Relaxed structures: Si0.0625Ge0.9375/Si0.59375Ge0.40625 on Si(001)

Each layer is strained to the substrate's lattice, and an alloy is one quasirandom cell.

A superlattice of the two layers (Ge63Si33), relaxed in r2SCAN:
96
Lattice="7.682 0 0 0 7.682 0 0 0 34.0761" pbc="T T T"
Ge 3.81 0.018 0.734
Ge 0.002 3.844 0.677
Ge 3.839 3.824 0.705
Ge 0.03 7.68 0.695
Ge 5.77 0.003 2.143
Ge 1.913 3.845 2.15
Ge 5.768 3.838 2.145
Si 1.91 7.678 2.15
Ge 1.913 1.893 3.572
Ge 5.768 1.92 3.599
Ge 1.915 5.789 3.581
Ge 5.766 5.762 3.596
Ge 0.006 1.917 5.048
Ge 3.835 1.917 5.035
Ge 3.838 5.765 5.04
Ge 0.002 5.765 5.056
Ge 0 0.006 6.51
Ge 3.841 0.001 6.497
Ge 0.004 3.835 6.506
Ge 3.837 3.84 6.492
Ge 1.925 0.005 7.956
Ge 5.757 0.006 7.956
Ge 1.925 3.835 7.959
Ge 5.757 3.835 7.959
Ge 1.948 1.919 9.425
Ge 5.734 1.915 9.431
Ge 1.921 5.763 9.401
Ge 5.762 5.767 9.405
Ge 0.003 1.913 10.858
Si 3.838 1.915 10.854
Ge 0.004 5.769 10.86
Ge 3.838 5.766 10.854
Ge 0.028 0.002 12.333
Ge 3.816 0.028 12.294
Ge 0 3.84 12.3
Ge 3.842 3.812 12.27
Si 1.935 0.007 13.742
Ge 5.75 0.004 13.746
Ge 1.929 3.834 13.738
Ge 5.754 3.837 13.74
Ge 1.931 1.894 15.177
Ge 5.753 1.923 15.199
Ge 1.934 5.788 15.158
Ge 5.749 5.759 15.193
Ge 0.005 1.915 16.626
Ge 0.011 5.767 16.615
Ge 3.838 1.938 16.663
Ge 3.831 5.743 16.652
Ge 0.01 3.843 18.072
Si 3.832 3.845 18.074
Ge 0.001 7.68 18.088
Ge 3.841 7.677 18.104
Si 5.737 3.862 19.437
Si 1.915 0.003 19.495
Si 1.946 3.838 19.462
Si 5.768 7.66 19.492
Si 1.924 1.93 20.837
Si 5.777 5.743 20.833
Si 1.907 5.752 20.817
Ge 5.757 1.937 20.855
Si 3.805 1.927 22.235
Si 0.035 1.955 22.219
Si 0.012 5.724 22.187
Ge 3.831 5.755 22.225
Si 3.824 0.027 23.591
Si 0.039 3.849 23.594
Si 3.803 3.815 23.615
Ge 0.014 7.672 23.568
Ge 1.946 0 25.038
Ge 5.734 0.004 24.983
Si 1.918 3.841 25.009
Ge 5.765 3.837 24.955
Ge 5.783 1.93 26.429
Si 1.901 1.954 26.407
Si 1.953 5.727 26.401
Ge 5.725 5.751 26.423
Si 0.031 1.928 27.801
Ge 3.809 1.958 27.833
Si 3.805 5.725 27.827
Ge 0.034 5.756 27.795
Ge 0.019 0.029 29.22
Ge 0.009 3.815 29.235
Ge 3.822 7.652 29.227
Si 3.83 3.87 29.251
Si 1.917 0.004 30.649
Si 1.939 3.839 30.635
Si 5.743 3.861 30.606
Si 5.766 7.664 30.598
Si 1.929 1.924 32.003
Ge 5.751 1.915 31.996
Si 1.893 5.76 31.979
Si 5.789 5.769 31.969
Ge 3.841 5.77 33.348
Si 0.025 1.919 33.366
Si 3.815 1.913 33.387
Si 0.001 5.764 33.352
